Relaxed structures: amorphous Sb32In20Ge8Te40

A learned potential made each cell by melting and quenching, and DFT then relaxed it at 0 K.

A cell of the glass, with its volume free (8 Ge, 20 In, 32 Sb and 40 Te atoms), relaxed in r2SCAN+rVV10:
100
Lattice="14.8726 0 0 0 14.8726 0 0 0 14.8726" pbc="T T T"
Te 14.224 12.449 0.493
Sb 2.619 7.212 0.616
Sb 14.677 1.419 0.69
In 8.503 6.628 0.756
Sb 4.851 8.928 1.136
In 11.419 11.95 1.122
In 13.416 8.537 1.413
Te 8.334 9.367 1.482
Te 11.015 14.803 1.482
Te 4.641 13.383 1.738
Sb 12.734 3.209 1.854
In 5.647 3.204 2.147
Sb 2.519 4.274 2.057
Sb 2.755 10.808 2.136
In 9.615 2.668 2.375
Te 11.519 6.597 2.44
In 8.492 13.521 2.37
Ge 1.592 1.791 2.632
Sb 14.743 5.346 2.598
Sb 1.27 8.4 2.864
Te 7.794 5.11 3.032
Ge 2.683 14.492 3.198
Sb 0.448 12.733 3.307
Te 12.537 10.508 3.365
Te 7.291 1.046 3.509
Sb 6.249 11.866 3.544
In 10.226 8.81 3.651
Te 5.074 6.744 4.319
Te 11.605 0.707 4.878
Sb 10.518 4.191 5
Sb 3.821 10.586 5.033
Te 0.671 1.58 5.105
Sb 4.43 2.996 5.108
Sb 9.788 12.408 5.134
Te 14.753 5.671 5.401
Sb 2.706 7.901 5.379
Sb 8.257 9.93 5.392
Ge 5.933 13.534 5.645
In 13.606 13.705 5.639
Sb 3.603 0.217 5.672
In 8.76 2.002 5.936
Sb 1.54 12.04 6.085
Sb 12.716 2.839 6.407
In 6.966 6.029 6.377
In 1.925 3.956 6.469
Te 11.905 11.471 6.79
Te 9.763 6.127 6.893
Sb 8.256 14.001 6.96
Te 6.32 3.318 7.198
Te 0.141 9.938 7.283
Te 5.329 11.465 7.362
Sb 8.98 9.316 8.119
Te 3.412 5.794 8.34
In 3.058 13.012 8.388
Te 14.37 14.549 8.352
Te 6.489 7.945 8.544
Te 10.879 2.384 8.587
Te 0.333 3.201 8.978
Te 13.068 7.41 9.127
Sb 2.483 8.947 9.198
Sb 8.421 12.015 9.215
Te 4.395 0.422 9.323
In 14.351 11.791 9.622
Sb 11.405 11.759 9.816
Sb 11.923 14.845 9.916
Ge 1.569 5.221 10.066
In 12.542 4.427 10.264
Ge 11.062 8.643 10.586
Te 8.587 0.311 10.729
Te 2.198 11.462 10.66
Sb 0.463 7.602 10.849
Sb 5.999 11.38 10.792
Te 6.257 3.775 10.856
Te 9.768 5.872 11.248
In 6.805 6.658 11.229
In 2.717 1.149 11.446
In 8.997 3.04 11.653
Te 3.869 7.9 11.745
Te 8.138 9.731 11.825
In 6.244 14.043 11.925
Te 0.33 14.707 11.967
Te 2.828 3.963 12.103
Te 11.936 2.371 12.555
Te 11.766 12.716 12.606
Te 11.746 8.539 13.36
Sb 4.645 10.115 13.379
Te 14.253 5.625 13.52
Te 4.465 0.575 13.632
Sb 9.922 14.77 13.596
Sb 5.649 3.487 13.824
Ge 10.455 6.237 13.835
Te 6.145 6.46 14.085
In 9.644 10.745 14.119
Sb 0.574 8.787 14.169
Sb 2.074 11.22 14.227
Ge 12.131 4.362 14.318
Te 8.329 2.691 14.435
In 1.183 3.63 14.433
Te 7.69 13.036 14.423
Ge 1.248 14.147 14.38

A cell of the glass, with its volume free (8 Ge, 20 In, 32 Sb and 40 Te atoms), relaxed in r2SCAN+rVV10:
100
Lattice="14.8983 0 0 0 14.8983 0 0 0 14.8983" pbc="T T T"
Te 2.451 12.914 0.288
Sb 9.979 14.887 0.541
In 9.57 9.589 0.698
Te 3.243 6.789 0.929
In 3.222 10.064 0.904
In 13.978 0.058 1.179
Te 8.493 3.425 1.24
Sb 5.778 5.343 1.364
In 10.635 6.167 1.366
Sb 5.578 0.805 1.455
Te 13.557 12.246 1.615
Te 12.366 8.474 1.659
Te 9.547 12.458 1.95
Te 11.81 1.574 2.149
Ge 8.136 0.973 2.243
Te 14.535 4.851 2.495
Ge 5.41 9.378 2.481
Te 1.199 1.396 2.578
Sb 4.137 3.306 2.665
Te 8.46 8.948 3.446
Sb 2.971 14.149 3.369
Sb 2.176 5.742 3.608
Te 5.276 11.887 3.588
Ge 13.488 7.078 3.713
Sb 1.021 8.392 3.78
In 10.943 13.739 4.138
Te 10.783 5.494 4.18
Te 4.73 7.576 4.399
Sb 0.9 12.291 4.442
Sb 9.043 0.991 4.749
In 13.006 3.574 4.846
Sb 8.136 4.438 4.844
Sb 10.942 9.348 5.013
Sb 13.699 14.158 5.042
In 7.524 11.138 5.086
Sb 0.45 1.781 5.332
Te 5.066 3.435 5.282
In 4.285 0.558 5.688
Sb 7.456 7.133 6.017
Sb 3.655 9.821 6.077
Te 10.051 11.806 6.18
Sb 1.882 4.304 6.295
In 0.346 7.994 6.509
Sb 7.035 14.67 6.452
Te 2.353 12.667 6.898
Te 11.181 2.225 7.013
Te 14.182 5.34 6.993
Te 13.381 10.081 7.102
Sb 10.192 7.532 7.184
Ge 9.049 3.792 7.34
Te 6.103 10.305 7.487
In 2.742 1.759 7.81
Sb 13.311 13.805 7.896
Te 7.022 2.148 8.092
Te 2.52 8.354 8.23
Te 6.049 5.972 8.255
Te 14.838 1.117 8.795
Sb 0.417 11.819 8.802
Sb 9.554 9.686 8.959
Ge 8.89 5.647 9.145
In 12.752 3.087 9.305
Te 9.239 13.798 9.259
In 6.071 13.066 9.386
Ge 1.987 5.215 9.747
Te 11.69 5.666 9.927
In 5.893 8.337 9.889
In 12.245 9.779 9.868
Te 3.899 3.231 10.06
In 8.656 1.561 10.46
Te 14.245 7.898 10.781
Te 2.128 13.332 10.783
Te 12.81 12.404 10.964
Sb 4.271 10.39 11.179
Sb 8.421 8.547 11.323
Te 11.373 1.658 11.424
Te 0.1 3.963 11.377
Te 7.994 4.426 11.454
In 1.771 9.12 11.644
Sb 7.752 11.347 11.717
Sb 10.104 13.094 11.824
Sb 2.027 1.868 11.868
Te 3.165 6.55 11.882
Te 5.118 14.762 12.073
In 10.705 4.331 12.193
Sb 7.769 0.362 12.903
Ge 0.792 13.048 13.022
Te 11.326 9.706 13.185
Te 14.463 0.505 13.329
Sb 5.252 4.285 13.605
In 13.189 7.585 13.604
Sb 5.098 9.156 13.64
In 13.737 11.32 13.81
Sb 1.512 5.433 13.992
Sb 2.856 2.939 14.43
Te 12.416 4.887 14.361
Te 0.725 9.126 14.392
Ge 6.764 2.282 14.452
Sb 6.993 11.099 14.474
In 5.208 13.382 14.575
Te 8.49 7.039 14.726

A cell of the glass, with its volume free (8 Ge, 20 In, 32 Sb and 40 Te atoms), relaxed in r2SCAN+rVV10:
100
Lattice="14.9146 0 0 0 14.9146 0 0 0 14.9146" pbc="T T T"
Sb 4.978 1.798 0.016
Sb 3.78 9.749 0.081
Te 1.489 7.394 0.205
Te 5.449 12.262 0.344
Ge 8.893 4.776 0.508
Sb 1.023 12.451 0.698
Te 13.783 0.995 0.935
Ge 10.026 8.576 1.039
Te 12.64 8.097 1.124
In 10.889 14.223 1.18
Te 5.157 4.511 1.337
Sb 7.261 0.592 1.396
Te 6.326 8.284 1.405
Sb 2.82 0.868 1.727
Sb 0.202 3.383 1.891
In 12.391 4.257 1.902
Te 9.754 11.027 2.144
Ge 8.345 2.938 2.156
Sb 3.511 13.041 2.307
Sb 8.587 6.738 2.4
In 6.863 10.869 2.427
Sb 13.536 10.361 2.573
In 0.952 8.689 2.725
Sb 2.747 5.295 2.949
Te 10.695 2.255 3.331
In 14.581 0.032 3.557
Te 11.349 6.239 3.7
Te 12.292 13.32 4.011
In 6.254 0.221 4.057
Sb 4.759 7.035 4.137
Te 3.279 9.472 4.178
Sb 7.285 4.109 4.388
Te 0.325 6.456 4.435
Te 14.723 2.614 4.643
Te 1.084 12.614 4.652
Te 6.212 12.36 4.809
Ge 9.946 4.378 4.901
In 10.091 10.156 4.89
Te 3.738 0.978 5.166
Te 12.796 9.342 5.21
Ge 10.071 14.43 5.182
In 2.723 3.721 5.363
Te 7.859 8.561 5.444
Te 7.711 1.773 5.967
In 13.708 11.84 6.332
In 1.653 7.866 6.54
Te 10.076 12.185 6.841
Te 4.049 6.352 6.853
Te 11.485 0.89 7.044
In 2.676 12.043 6.967
Te 10.509 4.775 7.474
In 7.301 11.781 7.522
In 9.118 7.242 7.563
Te 4.751 10.244 7.686
Sb 14.069 4.193 7.846
In 4.975 1.462 7.896
Sb 0.284 0.375 7.987
Te 0.749 10.183 7.992
Te 1.885 3.266 8.11
In 6.341 4.229 8.207
Te 14.684 6.804 8.625
Sb 12.967 13.491 8.593
Te 10.88 9.107 8.861
Te 2.684 14.092 8.898
In 9.431 0.638 8.992
Te 6.905 14.219 8.986
Te 7.092 7.167 9.592
In 7.967 9.994 9.64
Ge 2.518 5.557 9.669
Te 8.739 3.205 10.017
Sb 3.821 10.989 10.321
Sb 11.606 6.813 10.369
Sb 13.468 3.478 10.604
Sb 0.168 1.115 10.753
Te 4.607 4.164 10.946
Sb 2.886 8.259 11.022
Te 14.247 12.072 10.986
Sb 11.256 14.841 11.189
Sb 9.953 12.304 11.262
In 2.852 1.992 11.502
In 9.046 6.166 11.535
Sb 0.485 5.385 11.589
Te 6.201 11.002 11.775
Sb 7.456 2.142 12.32
Ge 12.14 11.118 12.36
Ge 13.68 14.169 12.658
Sb 12.144 8.407 12.762
Sb 0.674 8.961 12.83
Te 4.051 14.641 12.773
Sb 5.049 8.16 12.89
Sb 2.173 11.337 13.24
Sb 7.264 4.834 13.34
Te 9.344 8.805 13.39
Sb 9.84 0.971 13.548
Te 1.623 3.643 13.63
Te 8.715 13.247 13.613
In 3.982 5.54 13.723
Sb 1.407 0.064 14.227
Te 11.224 4.551 14.278
Sb 12.812 12.337 14.624

A cell of the glass, with its volume free (8 Ge, 20 In, 32 Sb and 40 Te atoms), relaxed in r2SCAN+rVV10:
100
Lattice="14.8284 0 0 0 14.8284 0 0 0 14.8284" pbc="T T T"
Sb 6.164 7.936 0.117
In 1.437 4.167 0.544
In 10.722 9.036 0.864
Sb 10.07 2.105 1.076
Te 1.316 6.971 1.059
Sb 7.939 10.075 1.11
Te 13.671 3.284 1.404
Sb 6.808 5.383 1.423
Te 10.638 12.752 1.563
Sb 7.472 1.089 1.683
Te 1.08 13.117 1.765
In 13.554 6.348 2.031
Te 5.307 12.282 1.989
Sb 2.969 1.013 2.142
In 13.188 0.002 2.221
In 2.962 10.696 2.215
Sb 9.333 6.497 2.26
Te 3.569 3.835 2.483
Sb 13.788 11.166 3.069
Ge 9.012 14.155 3.068
Te 4.507 8.17 3.189
Sb 10.268 3.986 3.289
Te 12.145 8.497 3.349
Ge 6.912 9.335 3.6
Sb 0.844 1.243 4.112
Sb 6.121 5.659 4.25
Te 1.172 9.802 4.151
Sb 4.731 0.102 4.278
Te 10.843 0.784 4.397
Te 7.785 3.2 4.501
Te 14.555 5.626 4.69
Sb 8.368 7.407 4.813
Te 10.04 10.956 4.876
In 7.698 12.832 5
Sb 2.087 3.806 5.067
In 12.651 3.591 5.34
Sb 5.64 10.994 5.364
Te 13.748 12.842 5.383
Sb 2.218 13.957 5.51
In 2.74 7.06 5.591
Te 4.708 2.324 6.055
In 11.004 13.338 6.243
Ge 13.616 1.35 6.731
Sb 13.43 9.239 6.745
Te 10.612 5.216 6.786
Sb 9.46 2.319 6.99
Sb 10.47 9.48 7.286
Te 2.892 9.589 7.329
Te 8.331 14.361 7.344
Te 6.969 9.729 7.548
Sb 2.775 0.879 7.788
Te 0.725 2.936 7.842
Te 5.024 6.355 7.824
In 0.448 10.922 8.18
Te 14.015 7.279 8.69
Te 11.773 1.502 8.832
Te 7.27 3.089 8.782
Te 11.344 11.764 8.782
Te 4.745 13.239 8.84
Sb 12.401 4.412 8.869
Te 0.385 13.727 8.931
Sb 8.133 5.956 9.334
Ge 4.351 8.522 9.38
In 6.976 11.603 9.735
Sb 3.848 4.697 9.803
Sb 9.32 13.186 10.199
Sb 11.859 7.949 10.529
In 4.391 0.961 10.659
Te 2.38 6.956 10.663
Te 8.521 8.68 10.749
Sb 10.492 5.196 10.857
Sb 7.44 1.275 11.002
Te 1.179 10.204 10.952
In 3.34 12.029 10.967
In 1.069 1.45 11.072
In 14.107 12.678 11.392
Sb 6.306 5.527 11.586
Te 14.458 4.595 11.739
Ge 12.338 10.643 11.882
Sb 10.399 2.435 12.091
Te 5.634 10.691 12.147
Ge 13.46 6.964 12.483
Te 9.999 11.722 12.62
Ge 6.857 3.183 12.75
Sb 2.685 3.574 12.91
Te 2.914 14.073 13.018
Sb 8.298 7.142 13.121
In 3.829 6.411 13.245
Te 13.664 0.058 13.326
In 12.9 2.884 13.448
In 0.323 8.601 13.732
In 10.74 14.423 13.836
Ge 0.985 12.273 14.027
In 5.336 12.849 14.033
Te 7.654 14.491 13.992
Sb 9.021 3.993 14.073
Te 4.863 2.346 14.209
Te 2.719 10.092 14.266
Te 11.789 6.466 14.469
Te 13.092 10.523 14.506

A cell of the glass, with its volume free (8 Ge, 20 In, 32 Sb and 40 Te atoms), relaxed in r2SCAN+rVV10:
100
Lattice="14.8406 0 0 0 14.8406 0 0 0 14.8406" pbc="T T T"
Ge 12.21 0.785 0.01
Sb 2.162 13.069 0.058
Sb 7.41 5.312 0.231
Te 13.451 12.601 0.156
Ge 11.341 10.964 0.366
Sb 4.801 14.232 0.46
Sb 1.679 8.337 0.575
Sb 5.168 3.525 0.9
Te 12.739 8.825 0.91
Sb 4.06 6.742 0.95
Te 14.612 1.381 1.298
In 8.71 13.786 1.281
Te 7.569 1.968 1.533
Sb 10.596 5.234 1.531
Te 7.331 9.719 1.601
In 5.794 12.031 2.011
Te 10.899 0.786 2.509
Sb 3.532 0.927 2.52
Sb 0.821 5.334 2.452
In 12.524 13.291 2.723
Ge 2.063 13.439 2.831
Te 10.365 11.439 2.939
Sb 5.496 8.129 3.057
Sb 12.952 4.57 3.158
Sb 7.013 5.703 3.237
Te 9.919 7.57 3.322
Te 14.572 9.253 3.495
Te 3.447 11.216 3.646
Ge 13.708 1.913 3.923
Te 7.062 13.519 4.203
Sb 5.76 1.445 4.341
Te 1.348 3.218 4.299
Te 4.698 4.368 4.278
In 11.924 9.335 4.327
Te 14.571 13.673 4.555
Te 10.093 3.814 5.18
Sb 2.745 7.483 5.155
Ge 8.813 6.228 5.408
Te 13.291 6.267 5.389
Sb 1.164 9.869 5.847
In 9.159 12.001 5.845
Te 6.888 9.545 5.91
In 5.123 11.997 5.994
In 12.664 13.409 6.643
Te 10.138 14.805 6.637
Sb 4.693 0.114 6.725
Te 1.98 0.705 6.848
Te 11.772 10.613 6.874
Sb 11.772 4.69 7.283
In 4.591 8.404 7.267
Te 13.356 2.234 7.449
Sb 7.669 2.74 7.405
Sb 1.338 6.341 7.383
Sb 6.427 5.407 7.463
In 1.199 3.424 7.606
Te 10.135 7.456 7.688
Te 14.265 8.538 7.779
Te 3.293 10.965 8.054
Ge 8.493 9.836 8.251
Te 7.083 12.402 8.411
Te 14.61 12.661 8.624
Sb 5.677 1.426 9.137
Sb 4.359 4.508 9.265
Sb 3.153 7.109 9.425
Sb 10.216 0.179 9.512
Sb 9.734 3.054 9.534
Sb 8.274 6.235 9.498
In 1.091 0.208 9.702
Ge 7.601 14.516 9.849
Te 6.869 8.592 10.082
In 4.935 11.636 10.344
Te 10.339 11.308 10.38
In 13.072 2.733 10.529
Te 1.292 3.023 10.572
Te 13.387 5.904 10.56
Sb 11.771 8.538 10.635
In 0.617 8.177 10.768
In 12.991 12.27 10.939
Te 3.439 14.059 11.127
Te 7.604 2.95 11.487
Te 13.724 0.036 11.892
In 5.302 5.197 11.937
Te 3.265 9.788 11.917
In 1.274 12.122 12.094
Sb 13.785 9.943 12.35
Sb 7.048 14.235 12.488
Te 9.904 7.651 12.672
Te 6.779 11.449 12.803
Te 4.634 2.659 13.121
In 9.578 10.657 13.083
Te 9.848 14.438 13.07
Te 1.7 6.614 13.171
In 1.849 1.156 13.262
In 13.771 5.54 13.397
Sb 5.964 7.422 13.737
In 8.927 2.264 13.904
Te 11.493 3.368 14.01
Ge 11.707 6.843 14.499
Sb 3.537 10.473 14.666
Sb 0.766 3.77 14.827
